Relaxed point defects in InAsO4 (Cmcm)

Each is one defect in a periodic cell, named by the atoms that it adds and removes. Nearby atoms may have rearranged, and its site needn't be the most stable one. Unless it was free, the lattice is the bulk crystal's, which may come from another functional.

One O vacancy (As16In16O63, charge +2), loosely relaxed in r2SCAN:
95
Lattice="11.1723 0 0 5.5862 -8.2021 -6.8627 5.5862 8.2021 -6.8627" pbc="T T T"
As 14.029 -1.222 -12.008
As 19.541 -1.028 -12.012
O 12.618 -0.218 -12.009
O 15.403 -0.184 -12.01
O 18.142 -0.053 -12.013
O 20.928 0.158 -12.013
O 19.649 -1.875 -10.584
O 11.152 2.006 -10.628
O 14.016 -2.033 -10.547
O 16.677 2.11 -10.54
In 19.526 -4.001 -10.348
In 16.745 0.014 -10.269
In 11.423 -0.02 -10.196
O 11.219 -2.068 -10.102
O 8.408 2.027 -10.092
In 14.114 4.066 -10.132
O 16.806 -2.06 -10.001
O 13.851 2.019 -9.962
O 9.803 -3.921 -8.705
As 11.192 -2.906 -8.656
O 7.004 -3.891 -8.59
O 12.566 -3.933 -8.629
O 15.353 -3.901 -8.55
O 7.024 0.187 -8.615
O 9.844 0.179 -8.616
As 8.436 1.17 -8.625
O 9.77 4.298 -8.606
O 12.593 4.31 -8.569
As 11.171 5.301 -8.614
As 16.755 -2.898 -8.547
O 12.654 0.141 -8.458
O 15.412 0.248 -8.541
As 14.001 1.22 -8.481
O 6.984 4.271 -8.527
As 16.778 5.292 -8.501
O 15.392 4.273 -8.448
O 8.267 -6.189 -7.195
O 11.127 -2.099 -7.191
O 8.426 2.019 -7.19
O 11.218 6.142 -7.161
O 14 -6.177 -7.06
O 16.744 -2.055 -7.102
O 13.983 2.1 -7.07
O 16.803 6.132 -7.055
In 8.521 -4.14 -7.025
In 13.838 -4.049 -6.903
In 5.644 0.026 -6.854
In 8.423 4.079 -6.851
In 11.172 -0.016 -6.838
In 13.937 4.196 -6.808
O 11.094 -6.093 -6.614
O 8.282 -2.15 -6.576
O 13.967 -2.01 -6.585
O 5.619 2.097 -6.591
O 11.187 2.065 -6.589
O 8.43 6.171 -6.609
O 14.063 6.321 -6.574
O 5.57 -6.199 -6.54
As 4.637 -6.085 -5.154
O 15.084 -4.548 -5.151
As 11.084 -5.291 -5.146
O 9.591 -4.372 -5.147
O 12.421 -4.218 -5.147
As 8.364 -1.276 -5.15
As 13.989 -1.153 -5.146
O 9.792 -0.32 -5.149
O 4.217 -0.162 -5.146
O 7.031 -0.197 -5.149
O 12.57 -0.174 -5.146
As 5.597 2.945 -5.148
As 11.19 2.911 -5.147
O 7.017 3.93 -5.147
O 9.79 3.912 -5.146
O 4.205 3.972 -5.148
O 12.552 3.981 -5.145
O 8.279 -2.149 -3.723
O 13.965 -2.011 -3.707
O 5.62 2.096 -3.705
O 11.188 2.061 -3.708
In 11.167 -0.021 -3.457
In 13.842 -4.05 -3.392
In 5.649 0.025 -3.441
In 8.42 4.077 -3.443
O 5.573 -2.057 -3.195
O 2.813 2.104 -3.226
O 11.118 -2.106 -3.104
O 8.427 2.018 -3.099
O 12.654 0.141 -1.842
O 4.24 0.247 -1.758
As 2.829 1.219 -1.817
O 7.024 0.187 -1.678
O 9.844 0.175 -1.676
As 8.438 1.166 -1.665
In 0.257 -0.024 -0.1
In 5.567 0.012 -0.027

One O vacancy (As16In16O63, charge +1, atomic moments summing to 0.8 μB), loosely relaxed in r2SCAN:
95
Lattice="11.1723 0 0 5.5862 -8.2021 -6.8627 5.5862 8.2021 -6.8627" pbc="T T T"
As 14.042 -1.194 -12.011
As 19.614 -1.174 -12.014
O 9.861 -0.174 -12.013
O 12.664 -0.166 -12.011
O 15.453 -0.205 -12.011
O 18.23 -0.139 -12.013
O 14.021 -2.02 -10.556
O 19.589 -2.013 -10.569
O 11.168 2.097 -10.641
O 16.705 2.079 -10.55
In 11.339 0.044 -10.268
In 16.82 -0.017 -10.294
O 11.205 -2.029 -10.077
In 14.119 4.038 -10.141
O 16.813 -2.087 -10.001
O 13.892 1.991 -9.991
O 8.361 2.11 -10.03
O 9.814 -3.935 -8.688
O 6.996 -3.939 -8.572
O 12.576 -3.88 -8.606
O 15.348 -3.895 -8.559
As 11.179 -2.881 -8.645
O 7.027 0.198 -8.595
O 9.818 0.219 -8.615
O 15.417 0.195 -8.577
As 8.417 1.219 -8.6
O 9.766 4.303 -8.601
O 12.588 4.262 -8.589
As 11.185 5.277 -8.616
As 16.766 -2.921 -8.549
O 12.622 0.132 -8.515
As 14.002 1.161 -8.528
O 6.993 4.325 -8.543
O 15.405 4.267 -8.459
As 16.768 5.324 -8.506
O 8.303 -6.217 -7.165
O 11.094 -2.084 -7.173
O 11.226 6.112 -7.164
O 13.95 -6.091 -7.127
O 16.745 -2.069 -7.109
O 8.412 2.035 -7.141
O 13.997 2.026 -7.101
O 16.792 6.186 -7.081
In 8.517 -4.168 -7.011
In 5.758 -8.145 -6.894
In 13.886 -3.971 -6.879
In 5.631 0.009 -6.865
In 11.159 -0.006 -6.862
In 8.408 4.103 -6.855
In 11.233 8.181 -6.866
In 13.932 4.105 -6.821
O 11.121 -6.128 -6.604
O 8.276 -2.174 -6.574
O 13.92 -1.91 -6.603
O 5.635 2.077 -6.595
O 11.169 2.068 -6.595
O 8.438 6.181 -6.603
O 14 6.185 -6.594
O 5.588 -6.096 -6.505
As 8.358 -1.293 -5.151
As 4.558 -5.916 -5.143
As 11.119 -5.308 -5.147
O 9.621 -4.39 -5.148
O 12.444 -4.217 -5.147
O 15.201 -4.232 -5.144
As 13.962 -1.082 -5.147
O 9.776 -0.323 -5.149
O 7.013 -0.228 -5.149
O 4.216 -0.127 -5.146
O 12.545 -0.102 -5.148
As 5.605 2.92 -5.149
As 11.164 2.9 -5.144
O 4.191 3.907 -5.148
O 6.995 3.942 -5.149
O 9.779 3.916 -5.144
O 12.552 3.923 -5.144
O 8.278 -2.176 -3.73
O 13.917 -1.911 -3.692
O 5.637 2.08 -3.701
O 11.171 2.062 -3.697
In 13.937 4.111 -3.471
In 13.882 -3.971 -3.412
In 5.634 0.011 -3.431
In 11.156 -0.013 -3.435
In 8.397 4.104 -3.438
O 5.576 -2.069 -3.191
O 2.83 2.03 -3.195
O 8.411 2.036 -3.155
O 11.091 -2.093 -3.122
O 12.623 0.135 -1.785
As 2.831 1.163 -1.771
O 4.246 0.197 -1.721
O 7.028 0.199 -1.701
O 9.82 0.225 -1.679
As 8.417 1.222 -1.696

One As vacancy (As15In16O64, charge -5), loosely relaxed in r2SCAN:
95
Lattice="11.1723 0 0 5.5862 -8.2021 -6.8627 5.5862 8.2021 -6.8627" pbc="T T T"
As 13.925 -1.09 -12.027
As 19.592 -1.089 -11.994
O 15.352 -0.115 -12.039
O 18.165 -0.114 -11.981
O 12.602 -0.006 -12.048
O 20.916 -0.003 -11.976
O 13.976 -1.988 -10.612
O 19.562 -2.037 -10.618
O 16.766 2.107 -10.572
O 11.353 2.452 -10.494
In 16.667 0.097 -10.283
In 11.242 0.451 -10.282
O 16.783 -1.993 -10.195
O 11.154 -1.739 -10.117
In 19.36 4.281 -10.132
O 8.373 2.168 -9.904
O 14.113 2.106 -9.85
O 12.409 -4.008 -9.015
As 11.222 -2.84 -8.857
O 15.498 -3.98 -8.795
O 18.235 -3.896 -8.787
O 9.773 -3.819 -8.816
As 16.834 -2.925 -8.809
O 9.755 0.235 -8.603
O 18.127 0.202 -8.589
O 12.56 0.194 -8.543
O 15.364 0.164 -8.503
As 8.351 1.215 -8.532
As 13.947 1.179 -8.46
O 12.431 4.217 -8.378
O 9.689 4.317 -8.388
As 11.098 5.278 -8.371
O 6.97 4.379 -8.326
As 16.696 5.363 -8.29
O 15.502 4.201 -8.149
O 13.835 -6.068 -7.298
O 8.391 -6.039 -7.26
O 11.286 -2.265 -7.294
O 16.824 -2.164 -7.33
In 8.524 -3.929 -7.023
O 8.333 1.975 -7.039
O 13.962 2.003 -7.001
O 11.15 6.21 -6.983
O 16.77 6.463 -7.031
In 11.26 -8.102 -6.869
In 16.695 -7.748 -6.875
In 13.92 4.108 -6.856
O 14.042 -2.369 -6.833
In 5.628 -0.165 -6.811
O 16.612 -5.74 -6.691
O 8.72 -1.781 -6.74
In 10.847 -0.336 -6.738
In 8.366 4.062 -6.743
O 11.174 -6.087 -6.567
In 15.04 -4.429 -6.572
O 11.088 1.81 -6.564
O 5.61 1.913 -6.558
O 8.372 6.164 -6.54
O 13.951 6.212 -6.545
O 7.238 -3.333 -5.487
O 12.605 -0.552 -5.431
As 14.064 -1.706 -5.259
O 9.711 -4.304 -5.235
O 15.389 -0.522 -5.201
As 5.587 2.804 -5.151
O 12.525 3.774 -5.179
O 4.228 3.859 -5.16
As 11.153 -5.188 -5.136
O 6.97 -0.511 -5.093
As 11.172 2.681 -5.147
O 9.819 3.773 -5.113
O 6.946 3.857 -5.143
O 12.546 -4.239 -5.026
As 8.286 -1.703 -5.039
O 9.751 -0.551 -4.874
O 15.078 -3.35 -4.8
In 7.353 -4.447 -3.734
O 11.258 1.804 -3.734
O 5.562 1.918 -3.74
O 13.629 -1.766 -3.554
In 11.511 -0.341 -3.566
In 13.99 4.061 -3.556
O 8.328 -2.373 -3.469
In 5.556 -0.156 -3.481
In 8.41 4.11 -3.44
O 2.84 1.971 -3.261
O 8.383 2.008 -3.286
O 11.067 -2.262 -2.991
O 5.535 -2.157 -2.983
O 6.981 0.186 -1.777
As 2.823 1.211 -1.769
As 8.401 1.196 -1.819
O 1.42 0.23 -1.695
O 4.223 0.204 -1.708
O 9.781 0.202 -1.74

One As vacancy (As15In16O64, charge -4, atomic moments summing to 0.9 μB), loosely relaxed in r2SCAN:
95
Lattice="11.1723 0 0 5.5862 -8.2021 -6.8627 5.5862 8.2021 -6.8627" pbc="T T T"
O 12.604 -0.07 -12.062
As 13.938 -1.142 -12.044
As 19.579 -1.14 -11.976
O 15.357 -0.155 -12.048
O 18.16 -0.155 -11.969
O 9.741 -0.066 -11.959
O 11.469 2.402 -10.873
O 19.547 -2.073 -10.593
O 13.988 -2.019 -10.618
O 16.766 2.073 -10.565
In 16.664 0.048 -10.287
In 11.246 0.392 -10.329
O 16.751 -2.046 -10.159
O 11.184 -1.787 -10.12
O 14.059 2.088 -9.878
O 8.396 2.211 -9.934
O 12.483 -3.999 -8.941
O 9.809 -3.847 -8.821
As 11.257 -2.86 -8.84
As 16.833 -2.943 -8.751
O 15.515 -4.037 -8.697
O 18.247 -3.899 -8.742
O 9.771 0.267 -8.664
O 12.521 0.238 -8.572
O 18.132 0.209 -8.624
As 8.352 1.23 -8.584
O 15.348 0.163 -8.516
As 13.94 1.177 -8.471
O 12.415 4.167 -8.476
O 9.679 4.314 -8.431
As 11.098 5.264 -8.426
O 6.939 4.351 -8.325
As 16.667 5.343 -8.312
O 15.431 4.212 -8.224
O 13.878 -6.094 -7.272
O 11.265 -2.258 -7.284
O 16.808 -2.132 -7.3
O 8.359 -5.992 -7.229
O 8.339 1.959 -7.073
In 8.586 -3.868 -7.029
O 13.957 1.998 -7.013
O 11.183 6.157 -7.015
O 16.742 6.417 -7.033
In 11.264 -8.153 -6.864
In 13.894 4.096 -6.875
In 16.689 -7.807 -6.83
O 14.005 -2.321 -6.813
O 8.744 -1.706 -6.754
In 10.83 -0.314 -6.754
In 5.64 -0.128 -6.817
In 8.369 4.034 -6.756
O 11.162 -6.126 -6.567
O 11.084 1.827 -6.572
O 5.618 1.943 -6.569
O 8.387 6.131 -6.567
In 14.86 -4.381 -6.524
O 13.941 6.186 -6.54
O 5.319 -5.796 -6.289
O 7.281 -3.279 -5.508
O 12.596 -0.496 -5.437
O 9.713 -4.332 -5.199
As 14.045 -1.629 -5.245
O 15.384 -0.471 -5.206
As 5.588 2.826 -5.155
O 12.532 3.768 -5.182
O 4.215 3.862 -5.175
As 11.156 -5.234 -5.134
O 12.563 -4.285 -5.068
As 8.304 -1.622 -5.05
O 6.969 -0.46 -5.089
As 11.173 2.686 -5.146
O 9.813 3.768 -5.11
O 6.961 3.86 -5.133
O 9.757 -0.491 -4.866
O 15.045 -3.296 -4.777
In 7.536 -4.385 -3.778
O 11.264 1.822 -3.724
O 5.555 1.952 -3.734
O 8.362 -2.316 -3.485
O 13.605 -1.698 -3.539
In 11.523 -0.319 -3.549
In 5.537 -0.115 -3.476
In 13.99 4.031 -3.544
In 8.437 4.094 -3.424
In 13.721 -3.867 -3.268
O 8.387 1.998 -3.276
O 2.838 1.955 -3.229
O 11.092 -2.261 -3.007
O 5.547 -2.12 -3.009
O 6.994 0.179 -1.766
As 8.405 1.189 -1.812
O 4.216 0.214 -1.67
O 9.82 0.242 -1.714
As 2.82 1.229 -1.716
O 1.403 0.264 -1.636

One In vacancy (As16In15O64, charge -3), loosely relaxed in r2SCAN:
95
Lattice="11.1723 0 0 5.5862 -8.2021 -6.8627 5.5862 8.2021 -6.8627" pbc="T T T"
As 13.94 -1.14 -11.989
As 19.579 -1.141 -11.986
O 15.408 -0.203 -12
O 18.111 -0.202 -11.998
O 9.673 -0.062 -11.882
O 12.674 -0.063 -11.885
O 13.999 -2.058 -10.571
O 19.519 -2.057 -10.567
O 11.172 2.128 -10.633
O 16.758 2.09 -10.556
In 11.175 0.033 -10.421
In 16.757 0.007 -10.309
In 8.382 4.099 -10.293
In 13.966 4.099 -10.294
O 11.172 -2.053 -9.997
O 16.759 -2.06 -10
O 8.366 2.021 -10.022
O 13.98 2.021 -10.021
O 6.996 -3.896 -8.59
O 9.768 -3.899 -8.553
O 12.576 -3.898 -8.553
O 15.35 -3.895 -8.589
As 11.172 -2.902 -8.56
As 16.759 -2.918 -8.569
O 6.98 0.19 -8.568
O 9.794 0.199 -8.583
O 12.551 0.2 -8.582
O 15.363 0.19 -8.566
As 8.391 1.194 -8.574
As 13.953 1.195 -8.572
O 15.338 4.224 -8.623
O 18.18 4.22 -8.624
O 9.773 4.276 -8.568
O 12.573 4.274 -8.568
As 11.174 5.274 -8.576
As 16.76 5.251 -8.48
O 8.424 -6.202 -7.159
O 13.92 -6.197 -7.16
O 11.172 -2.069 -7.106
O 16.758 -2.079 -7.119
O 8.385 2.043 -7.13
O 13.962 2.044 -7.129
O 11.175 6.117 -7.137
In 5.587 -0.002 -6.862
In 11.172 -0.002 -6.861
In 8.32 4.151 -6.878
In 14.026 4.153 -6.878
O 16.765 5.801 -6.943
In 11.175 8.2 -6.861
O 5.585 -5.81 -6.78
In 8.322 -4.157 -6.846
In 14.023 -4.153 -6.847
O 11.174 -6.121 -6.585
O 8.384 -2.048 -6.594
O 13.961 -2.045 -6.594
O 5.588 2.075 -6.603
O 11.175 2.065 -6.617
O 8.427 6.196 -6.564
O 13.923 6.198 -6.562
As 5.587 -5.255 -5.245
O 9.775 -4.278 -5.155
O 12.574 -4.279 -5.154
As 8.392 -1.198 -5.151
O 6.981 -0.194 -5.157
O 15.366 -0.193 -5.155
As 5.587 2.914 -5.154
As 11.174 2.899 -5.165
O 9.77 3.896 -5.172
O 12.578 3.895 -5.172
As 11.174 -5.278 -5.145
O 4.167 -4.224 -5.103
O 7.009 -4.227 -5.102
As 13.955 -1.196 -5.149
O 9.794 -0.204 -5.14
O 12.553 -0.202 -5.139
O 4.178 3.891 -5.133
O 6.996 3.891 -5.133
O 8.366 -2.024 -3.702
O 13.982 -2.025 -3.702
O 5.587 2.056 -3.722
O 11.173 2.052 -3.727
In 5.588 -0.011 -3.413
In 2.793 4.099 -3.43
In 8.381 4.099 -3.43
In 11.172 -0.034 -3.302
O 5.589 -2.095 -3.166
O 2.828 2.052 -3.154
O 8.347 2.053 -3.155
O 11.174 -2.129 -3.091
O 1.502 0.057 -1.841
O 9.672 0.06 -1.839
O 4.236 0.199 -1.723
O 6.938 0.2 -1.723
As 2.768 1.136 -1.735
As 8.405 1.138 -1.735

One In vacancy (As16In15O64, charge -2, atomic moments summing to 0.9 μB), loosely relaxed in r2SCAN:
95
Lattice="11.1723 0 0 5.5862 -8.2021 -6.8627 5.5862 8.2021 -6.8627" pbc="T T T"
As 13.927 -1.144 -11.987
As 19.596 -1.144 -11.989
O 15.405 -0.227 -12.019
O 18.118 -0.226 -12.019
O 9.683 -0.058 -11.882
O 12.671 -0.054 -11.877
O 13.995 -2.058 -10.571
O 19.524 -2.057 -10.571
O 11.172 2.117 -10.599
O 16.76 2.072 -10.566
In 11.176 0.013 -10.405
In 16.761 -0.014 -10.317
In 8.38 4.098 -10.293
In 13.967 4.099 -10.294
O 11.174 -2.071 -10.014
O 16.76 -2.077 -10.01
O 8.36 2.032 -10.012
O 13.986 2.033 -10.013
O 6.991 -3.905 -8.577
O 9.772 -3.908 -8.561
O 12.572 -3.909 -8.559
O 15.354 -3.904 -8.576
As 11.172 -2.905 -8.569
As 16.759 -2.918 -8.568
O 9.794 0.191 -8.586
O 12.553 0.193 -8.586
O 15.367 0.181 -8.576
O 18.151 0.181 -8.577
As 8.389 1.181 -8.575
As 13.958 1.182 -8.576
O 7.004 4.262 -8.585
O 9.774 4.278 -8.576
O 12.573 4.277 -8.576
O 15.343 4.265 -8.585
As 11.174 5.28 -8.576
As 16.761 5.276 -8.522
O 8.341 -6.186 -7.152
O 14.005 -6.186 -7.153
O 11.173 -2.072 -7.115
O 16.759 -2.079 -7.118
O 8.383 2.025 -7.128
O 13.964 2.027 -7.129
O 11.173 6.106 -7.124
O 16.765 5.944 -6.991
In 8.363 -4.122 -6.862
In 13.983 -4.122 -6.861
In 5.586 -0.004 -6.861
In 11.172 -0.002 -6.861
In 8.365 4.12 -6.863
In 13.981 4.121 -6.862
In 11.174 8.199 -6.862
O 5.583 -5.943 -6.734
O 11.174 -6.113 -6.598
O 8.383 -2.029 -6.595
O 13.964 -2.028 -6.594
O 5.588 2.072 -6.605
O 11.174 2.068 -6.606
O 8.337 6.184 -6.572
O 14.01 6.185 -6.573
As 5.586 -5.278 -5.205
As 5.587 2.914 -5.157
As 11.173 2.902 -5.154
O 9.774 3.906 -5.164
O 12.574 3.905 -5.162
As 11.173 -5.284 -5.147
O 7.004 -4.266 -5.137
O 9.774 -4.282 -5.149
O 12.573 -4.282 -5.148
O 15.342 -4.264 -5.137
As 8.388 -1.186 -5.146
As 13.957 -1.186 -5.146
O 4.194 -0.186 -5.145
O 6.979 -0.186 -5.145
O 9.793 -0.196 -5.136
O 12.552 -0.195 -5.135
O 6.992 3.901 -5.149
O 15.355 3.901 -5.149
O 8.362 -2.037 -3.709
O 13.985 -2.037 -3.708
O 5.587 2.075 -3.714
O 11.173 2.071 -3.708
In 5.585 0.01 -3.405
In 2.795 4.098 -3.43
In 8.379 4.098 -3.43
In 11.171 -0.013 -3.318
O 5.588 -2.076 -3.157
O 2.824 2.051 -3.154
O 8.35 2.052 -3.153
O 11.175 -2.117 -3.126
O 9.677 0.052 -1.844
O 12.663 0.055 -1.841
O 4.229 0.221 -1.704
O 6.942 0.222 -1.705
As 2.751 1.14 -1.734
As 8.42 1.14 -1.735

One interstitial O atom (As16In16O65, charge -2), loosely relaxed in r2SCAN:
97
Lattice="11.1723 0 0 5.5862 -8.2021 -6.8627 5.5862 8.2021 -6.8627" pbc="T T T"
As 13.968 -1.288 -12.014
As 19.551 -1.184 -12.012
O 12.578 -0.266 -12.007
O 15.363 -0.275 -12.023
O 9.799 -0.222 -12.014
O 18.144 -0.2 -12.011
O 13.969 -2.114 -10.56
O 19.55 -2.008 -10.552
O 16.743 2.003 -10.561
O 11.174 1.989 -10.541
In 8.394 -4.087 -10.273
In 11.167 -0.066 -10.284
In 16.738 -0.054 -10.299
In 8.387 3.772 -10.257
O 11.213 -2.145 -10.006
O 16.718 -2.133 -10.012
O 13.97 2.171 -10.027
O 8.411 1.78 -9.735
O 12.629 4.381 -8.666
O 12.558 -3.995 -8.565
O 15.396 -4.014 -8.581
O 9.948 0.125 -8.567
O 12.624 0.19 -8.621
O 15.335 0.202 -8.598
O 17.975 0.176 -8.617
As 13.98 1.258 -8.633
O 9.805 4.196 -8.589
O 18.137 4.194 -8.584
O 15.312 4.339 -8.648
As 16.782 5.248 -8.616
As 11.145 5.271 -8.627
O 9.73 -3.852 -8.5
O 7.048 -3.828 -8.51
As 11.203 -2.944 -8.532
As 16.738 -2.942 -8.547
As 8.382 0.838 -8.266
O 13.888 -6.415 -7.427
O 13.945 2.055 -7.156
O 11.12 6.071 -7.155
O 16.78 6.06 -7.152
O 8.334 -6.016 -7.138
O 11.151 -2.107 -7.088
O 16.754 -2.12 -7.091
O 8.374 1.945 -6.983
In 13.998 -4.426 -6.901
O 8.285 -0.664 -6.933
In 11.298 0.008 -6.871
In 16.747 -0.013 -6.853
In 8.392 3.997 -6.877
In 13.956 4.115 -6.89
In 5.617 8.138 -6.866
In 11.191 8.152 -6.88
In 8.383 -3.862 -6.761
O 5.539 -6.211 -6.597
O 11.114 -6.203 -6.613
O 13.949 -2.306 -6.586
O 5.471 2.107 -6.603
O 11.27 2.131 -6.62
O 8.361 6.078 -6.598
O 13.947 6.194 -6.609
As 11.166 -5.393 -5.158
O 12.643 -4.512 -5.159
O 6.975 -4.419 -5.15
O 9.844 -4.325 -5.15
O 15.318 -0.376 -5.158
O 10.008 0.005 -5.207
As 5.547 2.933 -5.151
As 11.21 2.928 -5.151
O 6.973 3.898 -5.155
O 15.342 3.987 -5.16
As 5.601 -5.407 -5.138
O 15.337 -4.457 -5.133
O 8.331 -2.405 -5.136
As 13.965 -1.45 -5.146
As 8.377 -0.66 -5.148
O 12.624 -0.362 -5.135
O 6.764 0.05 -5.094
O 9.788 3.902 -5.148
O 12.59 3.976 -5.143
O 13.958 -2.31 -3.709
O 5.471 2.143 -3.678
O 11.27 2.103 -3.698
In 8.395 -3.886 -3.537
O 8.486 -0.639 -3.365
In 5.465 0.019 -3.428
In 11.184 -0.016 -3.441
In 8.372 4.01 -3.421
O 8.377 1.961 -3.316
O 5.577 -2.096 -3.209
O 11.15 -2.124 -3.203
O 2.792 2.056 -3.148
As 8.375 0.851 -2.036
O 6.816 0.115 -1.738
O 1.431 0.192 -1.699
O 4.142 0.217 -1.675
O 9.961 0.212 -1.678
As 2.775 1.268 -1.665

One interstitial O atom (As16In16O65, charge -1, atomic moments summing to 0.8 μB), loosely relaxed in r2SCAN:
97
Lattice="11.1723 0 0 5.5862 -8.2021 -6.8627 5.5862 8.2021 -6.8627" pbc="T T T"
As 13.967 -1.27 -12.033
As 19.547 -1.243 -12
O 9.784 -0.262 -11.999
O 12.569 -0.268 -12.034
O 15.359 -0.258 -12.03
O 18.137 -0.266 -12
O 13.968 -2.075 -10.566
O 11.122 1.967 -10.573
O 16.8 1.961 -10.566
O 19.548 -2.068 -10.543
In 11.228 -0.081 -10.301
In 16.714 -0.085 -10.293
In 19.548 3.974 -10.313
O 11.188 -2.156 -10.014
O 16.744 -2.156 -10.013
O 13.95 2.031 -10.004
O 8.36 1.944 -9.939
O 9.88 0.215 -8.681
O 12.607 4.298 -8.681
O 15.308 4.307 -8.682
O 12.565 -3.973 -8.56
O 15.341 0.147 -8.56
O 18.049 0.193 -8.642
As 13.949 1.168 -8.572
O 18.135 4.245 -8.625
O 9.785 4.256 -8.628
As 11.177 5.264 -8.637
As 16.746 5.259 -8.635
O 15.372 -3.961 -8.549
O 7.032 -3.896 -8.511
O 9.733 -3.906 -8.517
As 11.175 -2.958 -8.544
As 16.763 -2.948 -8.536
O 12.565 0.144 -8.547
As 8.375 1.036 -8.512
O 13.98 -6.251 -7.169
O 11.183 6.042 -7.153
O 8.395 -6.088 -7.112
O 11.141 -2.123 -7.095
O 16.822 -2.096 -7.099
O 8.389 1.971 -7.11
O 13.972 2.023 -7.13
O 16.759 6.032 -7.147
In 13.957 -4.196 -6.856
O 8.461 -0.781 -6.924
In 5.62 0.005 -6.863
In 11.043 -0.026 -6.857
In 8.372 4.03 -6.902
In 13.96 4.086 -6.91
In 11.181 8.108 -6.858
In 16.727 8.097 -6.858
In 8.383 -3.952 -6.778
O 5.536 -6.252 -6.626
O 11.25 -6.24 -6.622
O 13.977 -2.117 -6.608
O 5.557 2.112 -6.606
O 11.212 2.08 -6.593
O 8.39 6.106 -6.623
O 13.971 6.154 -6.609
As 5.545 -5.432 -5.171
As 11.209 -5.433 -5.162
O 6.937 -4.475 -5.174
O 9.806 -4.494 -5.161
O 12.578 -4.385 -5.152
O 15.338 -4.398 -5.159
O 8.385 -2.577 -5.151
As 13.96 -1.261 -5.168
As 8.382 -0.85 -5.218
O 12.58 -0.24 -5.167
O 15.332 -0.224 -5.158
As 5.57 2.942 -5.153
As 11.189 2.927 -5.151
O 6.996 3.913 -5.152
O 9.765 3.903 -5.162
O 12.586 3.942 -5.167
O 15.341 3.95 -5.165
O 6.813 -0.061 -5.088
O 9.936 -0.042 -5.023
O 13.97 -2.134 -3.734
O 5.522 2.153 -3.676
O 11.229 2.161 -3.661
In 8.369 -4.064 -3.557
O 8.357 -0.896 -3.371
In 5.503 0.056 -3.415
In 11.281 0.061 -3.401
In 2.791 4.063 -3.42
In 8.391 4.052 -3.422
O 5.657 -2.045 -3.186
O 11.11 -2.043 -3.178
O 8.376 1.993 -3.171
O 2.785 1.997 -3.137
As 8.377 1.097 -1.754
O 1.417 0.177 -1.661
O 4.166 0.17 -1.677
O 6.904 0.206 -1.686
O 9.832 0.178 -1.694
As 2.795 1.22 -1.648

One interstitial As atom (As17In16O64, charge +5), loosely relaxed in r2SCAN:
97
Lattice="11.1723 0 0 5.5862 -8.2021 -6.8627 5.5862 8.2021 -6.8627" pbc="T T T"
As 14.008 -1.171 -12.082
As 19.576 -1.245 -12.087
O 12.619 -0.162 -12.05
O 15.395 -0.162 -12.062
O 20.952 -0.213 -12.068
O 18.196 -0.206 -12.048
O 13.969 -2.072 -10.668
O 19.626 -2.09 -10.633
O 11.147 2.033 -10.615
O 16.749 2.189 -10.557
In 11.202 -0.118 -10.456
In 16.771 0.106 -10.441
O 13.884 2.099 -10.375
In 14.031 -4.083 -10.283
In 8.401 4.008 -10.265
O 11.207 -2.194 -10.084
O 8.356 1.93 -10.07
O 16.828 -1.941 -10.018
As 13.828 1.235 -8.98
O 15.188 0.158 -8.944
O 7.136 0.006 -8.671
O 9.951 0.068 -8.677
O 12.527 0.171 -8.731
As 8.591 1.024 -8.725
As 11.209 -2.926 -8.581
O 12.59 4.18 -8.611
O 15.377 4.246 -8.615
As 11.186 5.193 -8.562
As 16.783 5.275 -8.559
O 9.786 -3.907 -8.532
O 12.656 -3.87 -8.536
As 16.849 -2.639 -8.52
O 9.8 4.122 -8.541
O 6.988 4.183 -8.535
O 7.069 -3.588 -8.393
O 15.419 -3.52 -8.346
O 14.048 1.867 -7.387
O 11.185 6.08 -7.154
O 13.984 -6.114 -7.071
O 11.183 -2.05 -7.137
O 16.863 -1.34 -7.134
O 16.803 6.092 -7.102
O 8.402 -6.213 -7.039
O 8.264 1.379 -7.04
In 11.218 -8.197 -6.862
As 6.972 -0.022 -6.856
In 11.308 -0.007 -6.861
In 15.133 0.001 -6.86
In 13.981 4.051 -6.936
In 8.425 4.233 -6.891
In 8.422 -4.17 -6.839
In 13.973 -4.051 -6.794
O 13.991 6.115 -6.66
O 8.413 6.268 -6.701
O 5.616 -6.087 -6.624
O 11.182 -6.072 -6.57
O 8.253 -1.475 -6.648
O 5.701 1.318 -6.589
O 11.168 2.039 -6.6
O 14.051 -1.871 -6.341
O 15.429 3.509 -5.395
O 7.079 3.591 -5.354
As 5.609 -5.27 -5.167
As 11.181 -5.186 -5.163
O 6.986 -4.181 -5.185
O 9.8 -4.109 -5.181
As 5.69 2.635 -5.22
As 11.205 2.927 -5.163
O 9.791 3.923 -5.208
O 12.657 3.863 -5.207
O 4.199 -4.246 -5.111
O 12.591 -4.182 -5.111
O 9.947 -0.098 -5.05
As 8.594 -1.063 -4.979
O 12.533 -0.174 -4.996
O 7.134 -0.049 -5.047
O 4.021 -0.171 -4.779
As 13.832 -1.245 -4.744
O 5.677 1.944 -3.719
O 11.198 2.198 -3.659
O 8.369 -1.941 -3.615
In 8.398 -4.023 -3.459
In 2.857 4.086 -3.454
O 13.887 -2.113 -3.352
In 5.591 -0.098 -3.278
In 11.207 0.126 -3.274
O 5.581 -2.182 -3.165
O 11.158 -2.025 -3.109
O 2.798 2.077 -3.075
O 8.456 2.093 -3.102
O 1.447 0.187 -1.674
O 4.222 0.19 -1.653
O 7.024 0.211 -1.681
O 9.783 0.22 -1.663
As 2.834 1.2 -1.643
As 8.404 1.25 -1.647
In 0.03 0.003 -0.002
